Relaxed structures: BeHg4Se5

In BeHg4Se5, every Be atom was replaced by Mg, Zn or Cd. Each began in the structure of BeHg4Se5, and the atoms and the lattice relaxed within its symmetry.

BeHg4Se5 (I-4), relaxed in N12 (VASP):
{"group": "I-4", "cell": {"a": 9.376, "c": 5.971}, "sites": [["Be", "2a", 0, 0, 0], ["Hg", "8g", 0.1021, 0.288, 0.5018], ["Se", "2d", 0, 0.5, 0.75], ["Se", "8g", 0.0832, 0.8218, 0.2104]]}

BeHg4Se5 (I-4), relaxed in HISS+SOC (our DFT code):
{"group": "I-4", "cell": {"a": 9.31, "c": 5.919}, "sites": [["Be", "2a", 0, 0, 0], ["Hg", "8g", 0.1023, 0.29, 0.4998], ["Se", "2d", 0, 0.5, 0.75], ["Se", "8g", 0.0855, 0.8199, 0.2155]]}

MgHg4Se5 (I-4), relaxed in PBEsol (our DFT code):
{"group": "I-4", "cell": {"a": 9.634, "c": 6.093}, "sites": [["Hg", "8g", 0.1002, 0.2982, 0.5], ["Mg", "2a", 0, 0, 0], ["Se", "2d", 0, 0.5, 0.75], ["Se", "8g", 0.0973, 0.8036, 0.2433]]}

MgHg4Se5 (I-4), relaxed in HSE06 (our DFT code):
{"group": "I-4", "cell": {"a": 9.695, "c": 6.132}, "sites": [["Hg", "8g", 0.1003, 0.2982, 0.4994], ["Mg", "2a", 0, 0, 0], ["Se", "2d", 0, 0.5, 0.75], ["Se", "8g", 0.097, 0.8044, 0.2426]]}

MgHg4Se5 (I-4), relaxed in HISS+SOC (our DFT code):
{"group": "I-4", "cell": {"a": 9.607, "c": 6.076}, "sites": [["Hg", "8g", 0.1001, 0.2986, 0.4991], ["Mg", "2a", 0, 0, 0], ["Se", "2d", 0, 0.5, 0.75], ["Se", "8g", 0.0978, 0.8036, 0.2441]]}

ZnHg4Se5 (I-4), relaxed in PBEsol (our DFT code):
{"group": "I-4", "cell": {"a": 9.523, "c": 6.035}, "sites": [["Hg", "8g", 0.1007, 0.2945, 0.5007], ["Se", "2d", 0, 0.5, 0.75], ["Se", "8g", 0.0925, 0.8099, 0.2313], ["Zn", "2a", 0, 0, 0]]}

ZnHg4Se5 (I-4), relaxed in HSE06 (our DFT code):
{"group": "I-4", "cell": {"a": 9.603, "c": 6.079}, "sites": [["Hg", "8g", 0.1007, 0.295, 0.5006], ["Se", "2d", 0, 0.5, 0.75], ["Se", "8g", 0.0932, 0.8093, 0.233], ["Zn", "2a", 0, 0, 0]]}

ZnHg4Se5 (I-4), relaxed in HISS+SOC (our DFT code):
{"group": "I-4", "cell": {"a": 9.51, "c": 6.015}, "sites": [["Hg", "8g", 0.1008, 0.2955, 0.5], ["Se", "2d", 0, 0.5, 0.75], ["Se", "8g", 0.0935, 0.8091, 0.234], ["Zn", "2a", 0, 0, 0]]}

CdHg4Se5 (I-4), relaxed in HISS+SOC (our DFT code):
{"group": "I-4", "cell": {"a": 9.659, "c": 6.109}, "sites": [["Cd", "2a", 0, 0, 0], ["Hg", "8g", 0.1001, 0.3001, 0.4998], ["Se", "2d", 0, 0.5, 0.75], ["Se", "8g", 0.0999, 0.8002, 0.2499]]}
